Relaxed structures: F-43m ZnTe(110) on R-3 MnTiO3(10-14)

3 cells of ZnTe(110) on 2 of MnTiO3(10-14), with [1-1-2] along [20-2-1]; the film is strained by +1.4% and −3.0% in the plane and +0.6% along its normal. The learned potential PET-MAD placed the film on the substrate, for up to three pairs of terminations. DFT then relaxed up to 6 Å on each side of the interface, with the rest of the substrate held and the rest of the film rigid, and the same atoms of each slab alone.

The interface (28 Mn, 84 O, 27 Te, 28 Ti and 27 Zn atoms), relaxed in r2SCAN+rVV10:
194
Lattice="0 7.5555 0 -10.2259 0 0 0 0 51.2" pbc="T T F"
O -8.695 0.276 6.762
O -3.582 0.276 6.762
O -5.934 1.34 7.416
O -0.821 1.34 7.416
O -9.569 5.157 7.453
O -4.456 5.157 7.453
Ti -10.043 6.928 7.735
Ti -4.93 6.928 7.735
Mn -10.119 3.09 7.883
Mn -5.006 3.09 7.883
Ti -7.569 0.873 8.038
Ti -2.456 0.873 8.038
Mn -7.757 4.791 8.306
Mn -2.644 4.791 8.306
O -6.777 6.571 8.347
O -1.664 6.571 8.347
O -8.262 2.699 8.408
O -3.149 2.699 8.408
O -9.192 7.467 9.247
O -4.079 7.467 9.247
O -6.124 3.838 9.361
O -1.012 3.838 9.361
O -6.95 1.127 10.108
O -1.837 1.127 10.108
O -8.521 4.784 10.175
O -3.408 4.784 10.175
Ti -7.649 2.808 10.402
Ti -2.536 2.808 10.402
Mn -7.647 6.68 10.417
Mn -2.534 6.68 10.417
Mn -10.212 0.623 10.841
Mn -5.099 0.623 10.841
Ti -10.217 4.409 10.849
Ti -5.104 4.409 10.849
O -9.354 2.477 11.117
O -4.241 2.477 11.117
O -5.811 6.118 11.143
O -0.698 6.118 11.143
O -6.652 3.412 11.887
O -1.539 3.412 11.887
O -8.668 7.299 12.063
O -3.556 7.299 12.063
O -5.99 0.664 12.798
O -0.877 0.664 12.798
O -9.546 4.62 12.757
O -4.433 4.62 12.757
Mn -5.113 2.523 13.131
Mn 0 2.523 13.131
Ti -5.113 6.348 13.071
Ti 0 6.348 13.071
Mn -7.67 4.114 13.504
Mn -2.557 4.114 13.504
Ti -7.67 0.289 13.563
Ti -2.557 0.289 13.563
O -6.793 5.972 13.837
O -1.679 5.972 13.837
O -8.35 2.017 13.878
O -3.237 2.017 13.878
O -9.227 6.893 14.572
O -4.114 6.893 14.572
O -6.112 3.204 14.826
O -0.999 3.204 14.826
O -6.989 0.525 15.52
O -1.876 0.525 15.52
O -8.546 4.124 15.561
O -3.433 4.124 15.561
Ti -7.67 2.253 15.834
Ti -2.557 2.253 15.834
Mn -7.67 5.983 15.894
Mn -2.557 5.983 15.894
Mn -5.113 0.018 16.267
Mn 0 0.018 16.267
Ti -5.113 3.749 16.327
Ti 0 3.749 16.327
O -9.349 1.877 16.6
O -4.236 1.877 16.6
O -5.793 5.477 16.641
O -0.68 5.477 16.641
O -6.67 2.798 17.335
O -1.557 2.798 17.335
O -8.668 6.664 17.589
O -3.556 6.664 17.589
O -5.99 0.029 18.324
O -0.877 0.029 18.324
O -9.546 3.985 18.283
O -4.433 3.985 18.283
Ti -5.113 5.713 18.598
Ti 0 5.713 18.598
Mn -5.113 1.887 18.657
Mn 0 1.887 18.657
Mn -7.67 3.479 19.03
Mn -2.557 3.479 19.03
Ti -7.67 7.209 19.09
Ti -2.557 7.209 19.09
O -8.35 1.381 19.404
O -3.237 1.381 19.404
O -6.793 5.337 19.363
O -1.679 5.337 19.363
O -9.222 6.252 20.081
O -4.114 6.264 20.083
O -1.007 2.57 20.336
O -6.118 2.573 20.354
O -6.978 7.467 21.023
O -1.884 7.452 21.028
O -8.552 3.482 21.062
O -3.431 3.497 21.082
Ti -2.563 1.619 21.338
Ti -7.655 1.62 21.357
Mn -7.644 5.321 21.353
Mn -2.568 5.348 21.399
Mn -0.031 6.922 21.735
Ti -10.222 3.124 21.828
Ti -5.112 3.144 21.841
Mn -5.114 6.966 21.767
O -9.348 1.213 22.079
O -4.25 1.269 22.071
O -0.71 4.824 22.149
O -5.785 4.866 22.098
O -1.518 2.13 22.838
O -6.707 2.195 22.888
O -3.561 6.049 23.046
O -8.69 6.064 22.95
O -9.542 3.317 23.76
O -4.49 3.374 23.795
O -0.935 6.902 23.832
O -6.026 6.999 23.797
Mn -10.139 1.182 24.047
Mn -5.167 1.273 24.14
Ti -0.084 5.062 24.123
Ti -5.167 5.16 24.089
Mn -2.636 2.819 24.426
Ti -7.806 6.509 24.461
Mn -7.709 2.937 24.601
Ti -2.677 6.739 24.555
O -3.182 0.879 24.67
O -6.837 4.796 24.773
O -8.364 0.737 25.009
O -1.59 4.409 25.004
O -9.25 5.748 25.398
O -4.147 5.736 25.484
Zn -8.118 0.969 27.036
Te -5.513 1.308 26.956
Zn -1.087 4.248 27.065
Te -8.865 3.424 27.19
Zn -4.377 6.521 27.289
Te -1.774 6.712 27.277
Zn -4.639 2.548 29.123
Te -2.044 2.712 29.076
Te -5.433 5.046 29.145
Zn -8.033 4.853 29.2
Te -8.767 7.374 29.253
Zn -1.073 0.322 29.449
Zn -7.955 1.228 31.319
Te -5.367 1.286 31.307
Zn -1.222 3.847 31.309
Zn -4.625 6.31 31.309
Te -8.836 3.709 31.389
Te -2.015 6.364 31.358
Te -8.81 0.023 33.491
Zn -1.189 0.028 33.491
Zn -4.598 2.546 33.491
Te -1.992 2.541 33.491
Zn -8.007 5.065 33.491
Te -5.401 5.06 33.491
Zn -8.007 1.287 35.655
Te -5.401 1.282 35.655
Te -8.81 3.8 35.655
Zn -1.189 3.805 35.655
Zn -4.598 6.324 35.655
Te -1.992 6.319 35.655
Te -8.81 0.023 37.819
Zn -1.189 0.028 37.819
Zn -4.598 2.546 37.819
Te -1.992 2.541 37.819
Zn -8.007 5.065 37.819
Te -5.401 5.06 37.819
Zn -7.996 1.295 39.951
Te -5.387 1.293 39.995
Te -8.796 3.812 39.995
Zn -1.179 3.814 39.951
Zn -4.588 6.332 39.951
Te -1.978 6.33 39.995
Te -8.807 0.013 42.105
Te -1.99 2.531 42.105
Te -5.398 5.05 42.105
Zn -1.193 0.006 42.221
Zn -4.601 2.524 42.221
Zn -8.01 5.043 42.221
Zn -7.739 1.677 43.753
Zn -0.921 4.196 43.753
Zn -4.33 6.714 43.753
Te -5.302 1.416 44.496
Te -8.71 3.935 44.496
Te -1.893 6.454 44.496

The strained slab of F-43m ZnTe(110) alone (27 Te and 27 Zn atoms), relaxed in r2SCAN+rVV10:
54
Lattice="0 7.5555 0 -10.2259 0 0 0 0 30.72" pbc="T T F"
Te -5.317 1.422 6.519
Te -8.724 3.94 6.519
Te -1.906 6.458 6.519
Zn -7.753 1.685 7.265
Zn -0.933 4.204 7.266
Zn -4.342 6.723 7.265
Zn -1.198 0.01 8.792
Zn -4.606 2.529 8.792
Zn -8.015 5.047 8.793
Te -8.813 0.017 8.912
Te -1.996 2.536 8.913
Te -5.404 5.055 8.913
Te -5.388 1.293 11.017
Te -8.797 3.812 11.018
Te -1.979 6.331 11.017
Zn -7.996 1.295 11.066
Zn -1.178 3.814 11.066
Zn -4.587 6.332 11.066
Te -8.811 0.018 13.197
Zn -1.19 0.023 13.197
Zn -4.599 2.542 13.197
Te -1.994 2.537 13.197
Zn -8.008 5.06 13.197
Te -5.402 5.055 13.197
Zn -8.008 1.283 15.36
Te -5.402 1.278 15.361
Te -8.811 3.796 15.361
Zn -1.19 3.801 15.36
Zn -4.599 6.32 15.36
Te -1.994 6.315 15.361
Te -8.811 0.018 17.524
Zn -1.19 0.023 17.524
Zn -4.599 2.542 17.524
Te -1.994 2.537 17.524
Zn -8.008 5.06 17.524
Te -5.402 5.055 17.524
Zn -7.997 1.291 19.656
Te -5.388 1.289 19.701
Te -8.796 3.807 19.701
Zn -1.18 3.809 19.656
Zn -4.589 6.328 19.656
Te -1.979 6.326 19.701
Te -8.808 0.008 21.811
Te -1.991 2.527 21.811
Te -5.399 5.045 21.811
Zn -1.194 0.002 21.927
Zn -4.602 2.52 21.927
Zn -8.011 5.038 21.927
Zn -7.74 1.673 23.458
Zn -0.922 4.191 23.458
Zn -4.331 6.71 23.458
Te -5.303 1.412 24.201
Te -8.711 3.931 24.201
Te -1.894 6.449 24.201
